Relaxed structures: P63/mmc Mg(10-10) on Pm-3m TiRe(100)

3 cells of Mg(10-10) on 5 of TiRe(100), with [1-210] along [010]; the film is strained by −1.4% and −1.4% in the plane and +1.0% along its normal. The learned potential PET-MAD placed the film on the substrate, for up to three pairs of terminations. DFT then relaxed up to 6 Å on each side of the interface, with the rest of the substrate held and the rest of the film rigid, and the same atoms of each slab alone.

The interface (Mg30Re20Ti20), relaxed in r2SCAN+rVV10:
70
Lattice="3.0969 0 0 0 15.4845 0 0 0 38.4" pbc="T T F"
Ti 0.002 0.001 7.051
Ti 0.002 3.098 7.051
Ti 0.002 6.195 7.051
Ti 0.002 9.292 7.051
Ti 0.002 12.389 7.051
Re 1.549 1.548 8.414
Re 1.549 4.645 8.414
Re 1.549 7.742 8.414
Re 1.549 10.839 8.414
Re 1.549 13.936 8.414
Ti 0.002 0.004 10.055
Ti 0.002 3.101 10.055
Ti 0.002 6.198 10.055
Ti 0.002 9.295 10.055
Ti 0.002 12.391 10.055
Re 1.549 1.549 11.582
Re 1.549 4.646 11.582
Re 1.549 7.743 11.582
Re 1.549 10.839 11.582
Re 1.549 13.936 11.582
Ti 0 3.096 13.135
Ti 0 6.197 13.095
Ti 0 15.479 13.096
Ti 0 9.306 13.167
Ti 0 12.372 13.167
Re 1.549 1.581 14.676
Re 1.549 4.612 14.675
Re 1.549 7.767 14.681
Re 1.549 13.91 14.681
Re 1.549 10.839 14.77
Ti 0 0.013 16.031
Ti 0 6.181 16.03
Ti 0.001 3.097 16.287
Ti 0 9.277 16.339
Ti 0 12.402 16.339
Re 1.549 1.278 17.796
Re 1.549 4.916 17.794
Re 1.548 7.301 17.818
Re 1.548 10.839 17.825
Re 1.548 14.378 17.819
Mg 0 9 19.335
Mg 0 12.677 19.337
Mg 0 3.098 19.357
Mg 0.001 0.171 20.012
Mg 0.001 6.023 20.009
Mg 1.548 10.836 20.86
Mg 1.547 3.081 22.091
Mg 1.547 8.113 22.142
Mg 1.547 13.552 22.143
Mg 3.095 0.549 23.222
Mg 3.094 5.622 23.217
Mg 3.095 10.829 23.36
Mg 3.095 3.086 25.049
Mg 3.095 8.248 25.049
Mg 3.095 13.409 25.049
Mg 1.547 0.505 25.985
Mg 1.547 5.667 25.985
Mg 1.547 10.828 25.985
Mg 1.544 3.087 27.822
Mg 1.544 8.248 27.822
Mg 1.544 13.41 27.822
Mg 3.092 0.504 28.719
Mg 3.092 5.666 28.719
Mg 3.092 10.827 28.719
Mg 3.089 3.084 30.619
Mg 3.089 8.246 30.619
Mg 3.089 13.408 30.619
Mg 1.541 0.504 31.438
Mg 1.541 5.665 31.438
Mg 1.541 10.827 31.438

The strained slab of P63/mmc Mg(10-10) alone (Mg30), relaxed in r2SCAN+rVV10:
30
Lattice="3.0969 0 0 0 15.4845 0 0 0 25.6" pbc="T T F"
Mg 3.087 3.083 6.879
Mg 3.087 8.245 6.879
Mg 3.087 13.406 6.879
Mg 1.539 0.501 7.697
Mg 1.539 5.663 7.697
Mg 1.539 10.825 7.697
Mg 1.54 3.082 9.597
Mg 1.54 8.243 9.597
Mg 1.54 13.405 9.597
Mg 3.088 0.501 10.495
Mg 3.088 5.663 10.495
Mg 3.088 10.824 10.495
Mg 3.088 3.082 12.331
Mg 3.088 8.244 12.331
Mg 3.088 13.405 12.331
Mg 1.54 0.501 13.267
Mg 1.54 5.663 13.267
Mg 1.54 10.825 13.267
Mg 1.537 3.083 15.104
Mg 1.537 8.244 15.104
Mg 1.537 13.406 15.104
Mg 3.085 0.5 16.002
Mg 3.085 5.662 16.002
Mg 3.085 10.823 16.002
Mg 3.083 3.081 17.902
Mg 3.083 8.242 17.902
Mg 3.083 13.404 17.902
Mg 1.534 0.5 18.721
Mg 1.534 5.661 18.721
Mg 1.534 10.823 18.721
